Relaxed structures from a DFT study of the Sc adatom on Al-terminated CsCl-type ScAl(100)

They can include metastable forms and reference structures, such as a clean host or a free molecule. Learned potentials proposed many of the starting structures, and made any amorphous part.

A slab (Al36Sc28), relaxed in r2SCAN with the first 27 atoms held:
64
Lattice="10.111 0 0 0 10.111 0 0 0 25" pbc="T T F"
Al 0 0 6.5
Al 3.37 0 6.5
Al 6.741 0 6.5
Al 0 3.37 6.5
Al 3.37 3.37 6.5
Al 6.741 3.37 6.5
Al 0 6.741 6.5
Al 3.37 6.741 6.5
Al 6.741 6.741 6.5
Sc 1.685 1.685 8.185
Sc 5.056 1.685 8.185
Sc 8.426 1.685 8.185
Sc 1.685 5.056 8.185
Sc 5.056 5.056 8.185
Sc 8.426 5.056 8.185
Sc 1.685 8.426 8.185
Sc 5.056 8.426 8.185
Sc 8.426 8.426 8.185
Al 0 0 9.87
Al 3.37 0 9.87
Al 6.741 0 9.87
Al 0 3.37 9.87
Al 3.37 3.37 9.87
Al 6.741 3.37 9.87
Al 0 6.741 9.87
Al 3.37 6.741 9.87
Al 6.741 6.741 9.87
Sc 1.676 1.688 11.589
Sc 5.062 1.698 11.596
Sc 8.433 1.678 11.598
Sc 1.68 5.048 11.591
Sc 5.074 5.037 11.596
Sc 8.413 5.05 11.596
Sc 1.683 8.428 11.591
Sc 5.064 8.431 11.591
Sc 8.423 8.435 11.589
Al 3.364 0.018 13.281
Al 6.732 0.015 13.325
Al 10.107 0.004 13.311
Al 3.352 3.368 13.312
Al 10.096 3.378 13.325
Al 3.388 6.723 13.279
Al 10.093 6.747 13.281
Al 6.743 6.76 13.312
Al 6.792 3.318 13.354
Sc 5.031 1.644 15.039
Sc 1.657 1.715 15.005
Sc 5.099 5.012 14.952
Sc 1.689 5.123 15.041
Sc 8.467 5.08 15.038
Sc 1.669 8.443 14.965
Sc 4.988 8.423 15.041
Sc 8.396 8.454 15.005
Sc 8.473 1.637 15.095
Al 3.365 3.411 16.539
Al 6.747 3.364 16.519
Al 6.701 6.746 16.539
Al 0.043 3.35 16.6
Al 6.762 10.067 16.601
Al 3.266 0.089 16.669
Al 10.022 6.845 16.668
Al 3.653 6.458 16.774
Sc 0.059 10.052 17.122
Al 2.03 8.081 17.923

A slab (Al36Sc28), relaxed in r2SCAN with the first 27 atoms held:
64
Lattice="10.111 0 0 0 10.111 0 0 0 25" pbc="T T F"
Al 0 0 6.5
Al 3.37 0 6.5
Al 6.741 0 6.5
Al 0 3.37 6.5
Al 3.37 3.37 6.5
Al 6.741 3.37 6.5
Al 0 6.741 6.5
Al 3.37 6.741 6.5
Al 6.741 6.741 6.5
Sc 1.685 1.685 8.185
Sc 5.056 1.685 8.185
Sc 8.426 1.685 8.185
Sc 1.685 5.056 8.185
Sc 5.056 5.056 8.185
Sc 8.426 5.056 8.185
Sc 1.685 8.426 8.185
Sc 5.056 8.426 8.185
Sc 8.426 8.426 8.185
Al 0 0 9.87
Al 3.37 0 9.87
Al 6.741 0 9.87
Al 0 3.37 9.87
Al 3.37 3.37 9.87
Al 6.741 3.37 9.87
Al 0 6.741 9.87
Al 3.37 6.741 9.87
Al 6.741 6.741 9.87
Sc 1.685 1.685 11.589
Sc 5.042 1.685 11.599
Sc 8.439 1.685 11.599
Sc 1.685 5.043 11.599
Sc 5.044 5.045 11.595
Sc 8.437 5.044 11.595
Sc 1.685 8.439 11.599
Sc 5.044 8.437 11.596
Sc 8.437 8.437 11.596
Al 0.021 0.021 13.328
Al 3.348 0.021 13.328
Al 6.741 0.046 13.319
Al 0.022 3.348 13.326
Al 3.348 3.348 13.325
Al 6.741 3.323 13.316
Al 0.046 6.742 13.318
Al 3.323 6.742 13.317
Al 6.741 6.742 13.253
Sc 5.068 5.068 14.939
Sc 8.412 5.068 14.94
Sc 5.068 8.412 14.943
Sc 8.412 8.412 14.944
Sc 1.685 1.685 15.087
Sc 5.048 1.686 15.097
Sc 8.432 1.686 15.098
Sc 1.685 5.048 15.095
Sc 1.685 8.432 15.099
Al 6.74 3.46 16.54
Al 3.459 6.738 16.54
Al 6.74 6.738 16.485
Al 10.023 6.738 16.54
Al 6.74 10.024 16.541
Al 3.529 3.531 16.715
Al 9.953 3.53 16.715
Al 3.528 9.954 16.717
Al 9.953 9.954 16.716
Sc 1.686 1.688 17.952

A slab (Al36Sc28), relaxed in r2SCAN with the first 27 atoms held:
64
Lattice="10.111 0 0 0 10.111 0 0 0 25" pbc="T T F"
Al 0 0 6.5
Al 3.37 0 6.5
Al 6.741 0 6.5
Al 0 3.37 6.5
Al 3.37 3.37 6.5
Al 6.741 3.37 6.5
Al 0 6.741 6.5
Al 3.37 6.741 6.5
Al 6.741 6.741 6.5
Sc 1.685 1.685 8.185
Sc 5.056 1.685 8.185
Sc 8.426 1.685 8.185
Sc 1.685 5.056 8.185
Sc 5.056 5.056 8.185
Sc 8.426 5.056 8.185
Sc 1.685 8.426 8.185
Sc 5.056 8.426 8.185
Sc 8.426 8.426 8.185
Al 0 0 9.87
Al 3.37 0 9.87
Al 6.741 0 9.87
Al 0 3.37 9.87
Al 3.37 3.37 9.87
Al 6.741 3.37 9.87
Al 0 6.741 9.87
Al 3.37 6.741 9.87
Al 6.741 6.741 9.87
Sc 1.685 1.672 11.599
Sc 5.044 1.674 11.595
Sc 8.437 1.674 11.595
Sc 1.685 5.069 11.598
Sc 5.044 5.067 11.595
Sc 8.437 5.067 11.595
Sc 1.685 8.426 11.589
Sc 5.043 8.426 11.599
Sc 8.439 8.426 11.598
Al 0.046 3.371 13.317
Al 3.324 3.371 13.317
Al 6.741 3.371 13.253
Al 0.021 6.762 13.326
Al 3.349 6.762 13.326
Al 6.741 6.787 13.317
Al 0.021 10.089 13.327
Al 3.349 10.089 13.327
Al 6.741 10.064 13.318
Sc 5.069 1.699 14.941
Sc 8.413 1.699 14.941
Sc 5.069 5.042 14.942
Sc 8.413 5.042 14.942
Sc 1.685 1.679 15.095
Sc 1.685 5.063 15.097
Sc 1.685 8.426 15.086
Sc 5.049 8.425 15.097
Sc 8.433 8.425 15.098
Al 6.741 0.088 16.54
Al 3.458 3.37 16.54
Al 6.741 3.37 16.485
Al 10.024 3.37 16.54
Al 6.741 6.653 16.542
Al 3.528 0.158 16.713
Al 9.954 0.158 16.714
Al 3.528 6.582 16.717
Al 9.953 6.582 16.717
Sc 1.685 8.426 17.952
